NaYOsH6 (F-43m)

NaYOsH6 was built from NaLaOsH6 (F-43m; itself a constructed crystal) by replacing La by Y.

Our DFT code relaxed the cell in r2SCAN, with our DFT code's soft PAW datasets, plane waves to 500 eV, Gaussian smearing of 0.02 eV. A copy was also relaxed with the hybrid HSE06 (our DFT code), PBEsol (Quantum ESPRESSO) and r2SCAN+rVV10+SOC (our DFT code).

Computing times, on virtual CPUs of a shared AMD EPYC server
Method | k-points | One run
r2SCAN (our DFT code) | 6×6×6 | 16 s on 1 CPU
PBEsol (Quantum ESPRESSO) | 6×6×6 | not given
r2SCAN+rVV10+SOC (our DFT code) | 6×6×6 | 60 s on 2 CPUs
DD-RSH-CAM (VASP) | 4×4×4 | not given
HSE06 (our DFT code) | 3×3×3 | 21 s on 1 CPU
RPA@r2SCAN (VASP) | n/a | not given
One run is the wall time to compute the 9-atom cell from scratch, at fixed geometry with those k-points, plus any analysis of its bands, orbitals and charges, which differs between methods. One run of DD-RSH-CAM (VASP) leaves out the run for its permittivity. Semilocal runs correct the energies, forces and stresses of HSE06 (our DFT code) for a coarse k-mesh, and a single run's time leaves them out. The RPA's time for a cell covers about twenty starts of its program, on the primitive cell and several k-meshes, which count as one run.

The HSE06 k-mesh is coarse, which can put its gap about 0.05 eV off.

Property | Method and value
Band gap (eV) | r2SCAN gives 3.22, HSE06 gives 4.08, PBEsol gives 2.75, r2SCAN+rVV10+SOC gives 2.99
Formation energy (eV/atom) | r2SCAN gives −0.595, HSE06 gives −0.599, PBEsol gives −0.553, r2SCAN+rVV10+SOC gives −0.593
Volume per atom (Å³) | r2SCAN gives 9.65, HSE06 gives 9.60, PBEsol gives 9.43, r2SCAN+rVV10+SOC gives 9.52
Mean static permittivity | r2SCAN gives 11.3, PBEsol gives 11.7
Bulk modulus (GPa) | HSE06 gives 74, PBEsol gives 73
Harmonic-mean electron mass (m_e) | r2SCAN gives 0.678, HSE06 gives 0.688, PBEsol gives 0.645, r2SCAN+rVV10+SOC gives 0.688
Harmonic-mean hole mass (m_e) | r2SCAN+rVV10+SOC gives 4.58
Mean electronic permittivity | r2SCAN gives 4.83, PBEsol gives 5.41

In r2SCAN the gap is nearly direct; the valence edge is mainly Os d; the conduction edge is mainly Os d and Y d.

At 0 K, r2SCAN finds no imaginary vibration at the zone centre. The RPA's numerical error is about 5 meV per atom in a crystal with a clear gap and 15 in one without, or at times three times that, so it doesn't resolve smaller differences. In RPA@r2SCAN (VASP), at the r2SCAN geometry, this crystal's formation energy from the elements is −0.510 eV/atom.

{"space_group": "F-43m (No. 216)", "abc_angstrom": [7.029, 7.029, 7.029], "angles": [90, 90, 90], "sites": [["H", "24g", 0.0071, 0.25, 0.25], ["Na", "4a", 0, 0, 0], ["Y", "4b", 0, 0, 0.5], ["Os", "4c", 0.25, 0.25, 0.25]]}